Relaxed structures: R-3m KDyS2(10-14) on Immm CsO(011)

3 cells of KDyS2(10-14) on 5 of CsO(011), with [12-3-1] along [01-1]; the film is strained by +3.8% and −2.5% in the plane and −0.2% along its normal. The learned potential PET-MAD placed the film on the substrate, for up to three pairs of terminations. DFT then relaxed up to 6 Å on each side of the interface, with the rest of the substrate held and the rest of the film rigid, and the same atoms of each slab alone.

The interface (40 Cs, 21 Dy, 21 K, 40 O and 42 S atoms), relaxed in r2SCAN+rVV10:
164
Lattice="0 9.8374 0 -10.7018 -4.9187 0 0 0 51.84" pbc="T T F"
Cs -8.578 1.579 6.743
Cs -4.298 1.579 6.743
Cs -0.017 1.579 6.743
Cs -6.438 6.498 6.743
Cs -2.157 6.498 6.743
O -6.441 -0.266 7.466
O -2.16 -0.266 7.466
O -8.581 4.653 7.466
O -4.301 4.653 7.466
O -0.02 4.653 7.466
O -6.44 0.745 8.582
O -2.159 0.745 8.582
O -8.58 5.663 8.582
O -4.299 5.663 8.582
O -0.019 5.663 8.582
Cs -8.574 -1.161 9.225
Cs -4.294 -1.161 9.225
Cs -6.434 3.757 9.225
Cs -2.153 3.758 9.225
Cs -0.013 8.676 9.225
Cs -6.421 0.898 11.688
Cs -2.14 0.898 11.688
Cs -8.561 5.817 11.688
Cs -4.281 5.817 11.688
Cs 0 5.817 11.688
O -8.561 -1.008 12.323
O -4.281 -1.008 12.323
O -6.421 3.91 12.323
O -2.14 3.91 12.323
O 0 8.829 12.323
O -8.561 -0.03 13.47
O -4.281 -0.03 13.47
O -6.421 4.888 13.47
O -2.14 4.888 13.47
O 0 9.807 13.47
Cs -6.421 -1.937 14.105
Cs -8.561 2.982 14.105
Cs -4.281 2.982 14.105
Cs 0 2.982 14.105
Cs -2.14 7.901 14.105
Cs -8.561 0.122 16.545
Cs -4.281 0.122 16.545
Cs 0 0.122 16.545
Cs -6.421 5.04 16.545
Cs -2.14 5.04 16.545
O -6.421 -1.784 17.18
O -8.561 3.135 17.18
O -4.281 3.135 17.18
O 0 3.135 17.18
O -2.14 8.053 17.18
O -6.421 -0.807 18.326
O -2.14 -0.807 18.326
O -8.561 4.112 18.326
O -4.281 4.112 18.326
O 0 4.112 18.326
Cs -8.561 -2.712 18.962
Cs -6.421 2.206 18.962
Cs -2.14 2.206 18.962
Cs -4.281 7.125 18.962
Cs 0 7.125 18.962
Cs -10.636 -0.666 21.424
Cs -4.26 4.248 21.42
Cs -8.547 4.265 21.402
Cs -6.419 -0.681 21.493
Cs -2.161 -0.653 21.452
O -10.678 2.357 22.029
O -8.562 -2.638 22.116
O -6.41 2.295 22.1
O -2.107 2.318 22.123
O -4.292 7.27 22.198
O -10.689 3.4 23.095
O -6.391 3.354 23.146
O -2.105 3.409 23.136
O -8.539 -1.616 23.204
O -4.282 -1.549 23.296
Cs -2.079 6.33 23.812
Cs -10.681 -3.406 23.908
Cs -8.559 1.532 23.886
Cs -4.251 1.492 23.888
Cs -6.386 6.26 23.869
K -4.289 -1.512 26.844
S -5.026 5.101 27.138
K -7.873 -3.092 27.207
K -0.734 0.043 27.241
S -8.627 3.466 27.193
S -1.478 6.723 27.252
S -10.635 -1.587 27.493
S -7.074 0.083 27.465
S -3.514 1.682 27.486
Dy -6.1 2.673 27.545
Dy -2.514 4.254 27.548
Dy -9.658 1.005 27.606
Dy -6.998 -0.092 30.24
S -9.597 0.864 30.207
Dy -3.451 1.536 30.244
S -6.034 2.518 30.171
S -2.471 4.134 30.174
K -5.24 5.737 30.225
Dy -10.584 -1.739 30.254
K -8.815 4.08 30.267
K -1.707 7.345 30.276
S -8.017 -2.629 30.393
S -4.453 -0.994 30.385
S -0.884 0.64 30.4
S -10.58 -1.733 33.011
S -7.013 -0.093 33.011
S -3.446 1.546 33.011
Dy -8.01 -2.664 33.178
Dy -4.442 -1.024 33.178
Dy -0.875 0.616 33.178
K -9.793 1.436 33.177
K -6.226 3.076 33.177
K -2.659 4.715 33.177
S -9.004 4.605 33.344
S -5.437 6.245 33.344
S -1.869 7.884 33.344
S -8.023 -2.691 35.939
S -4.456 -1.052 35.939
S -0.889 0.588 35.939
K -7.236 0.478 36.105
K -3.668 2.117 36.105
K -0.101 3.757 36.105
Dy -9.019 4.576 36.105
Dy -5.452 6.215 36.105
Dy -1.885 7.855 36.105
S -10.014 2.007 36.272
S -6.446 3.647 36.272
S -2.879 5.286 36.272
S -9.033 4.548 38.867
S -5.466 6.188 38.867
S -1.898 7.827 38.867
K -8.245 -2.12 39.032
K -4.678 -0.481 39.032
K -1.111 1.159 39.032
Dy -10.029 1.978 39.033
Dy -6.462 3.617 39.033
Dy -2.895 5.257 39.033
S -7.456 1.048 39.199
S -3.889 2.688 39.199
S -0.322 4.328 39.199
S -10.018 1.947 41.818
S -6.45 3.587 41.818
S -2.883 5.226 41.818
S -8.432 -1.568 42.033
S -4.865 0.072 42.033
Dy -7.455 1.037 41.98
S -1.298 1.712 42.033
Dy -3.888 2.676 41.98
Dy -0.321 4.316 41.98
K -9.213 5.076 41.975
K -5.646 6.716 41.975
K -2.079 8.355 41.975
Dy -8.379 -1.704 44.676
Dy -4.811 -0.065 44.676
S -7.395 0.897 44.728
Dy -1.244 1.575 44.676
S -3.828 2.537 44.728
S -0.261 4.176 44.728
S -9.422 -4.15 45.045
S -5.854 -2.51 45.045
S -2.287 -0.871 45.045
K -10.194 2.482 45.031
K -6.627 4.122 45.031
K -3.059 5.761 45.031

The strained slab of R-3m KDyS2(10-14) alone (21 Dy, 21 K and 42 S atoms), relaxed in r2SCAN+rVV10:
84
Lattice="0 9.8374 0 -10.7018 -4.9187 0 0 0 32" pbc="T T F"
K -7.832 -3.175 7.065
K -4.264 -1.536 7.062
K -0.698 0.103 7.068
S -8.603 3.439 7.077
S -5.036 5.079 7.078
S -1.468 6.718 7.076
S -10.632 -1.596 7.389
S -7.065 0.044 7.388
S -3.498 1.684 7.388
Dy -9.648 0.995 7.456
Dy -6.081 2.635 7.457
Dy -2.514 4.274 7.457
Dy -10.574 -1.743 10.137
Dy -7.007 -0.104 10.137
S -9.595 0.859 10.079
Dy -3.439 1.536 10.138
S -6.028 2.498 10.08
K -8.813 4.065 10.144
S -2.461 4.138 10.08
K -5.246 5.706 10.144
K -1.68 7.344 10.144
S -8.013 -2.645 10.293
S -4.445 -1.005 10.292
S -0.878 0.634 10.293
S -10.576 -1.744 12.909
S -7.009 -0.105 12.909
S -3.442 1.535 12.909
Dy -8.005 -2.675 13.076
Dy -4.438 -1.036 13.076
Dy -0.871 0.604 13.076
K -9.789 1.424 13.075
K -6.222 3.064 13.075
K -2.654 4.704 13.075
S -8.999 4.593 13.242
S -5.432 6.233 13.242
S -1.865 7.872 13.242
S -8.019 -2.703 15.837
S -4.452 -1.063 15.837
S -0.884 0.576 15.837
K -7.231 0.466 16.003
K -3.664 2.105 16.003
K -0.097 3.745 16.003
Dy -9.015 4.564 16.003
Dy -5.448 6.204 16.003
Dy -1.881 7.843 16.003
S -10.009 1.995 16.169
S -6.442 3.635 16.169
S -2.875 5.274 16.169
S -9.029 4.537 18.765
S -5.461 6.176 18.765
S -1.894 7.816 18.765
K -8.241 -2.132 18.93
K -4.674 -0.493 18.93
K -1.107 1.147 18.93
Dy -10.025 1.966 18.931
Dy -6.458 3.606 18.931
Dy -2.89 5.245 18.931
S -7.452 1.037 19.097
S -3.885 2.676 19.097
S -0.318 4.316 19.097
S -10.014 1.935 21.716
S -6.446 3.575 21.716
S -2.879 5.215 21.716
S -8.428 -1.579 21.93
S -4.861 0.06 21.93
Dy -7.451 1.025 21.878
S -1.294 1.7 21.93
Dy -3.884 2.665 21.878
Dy -0.316 4.304 21.878
K -9.209 5.064 21.873
K -5.642 6.704 21.873
K -2.075 8.344 21.873
Dy -8.374 -1.716 24.574
Dy -4.807 -0.077 24.574
S -7.391 0.885 24.626
Dy -1.24 1.563 24.574
S -3.824 2.525 24.626
S -0.256 4.165 24.626
S -9.418 -4.162 24.943
S -5.85 -2.522 24.943
S -2.283 -0.882 24.943
K -10.19 2.47 24.928
K -6.622 4.11 24.928
K -3.055 5.749 24.928
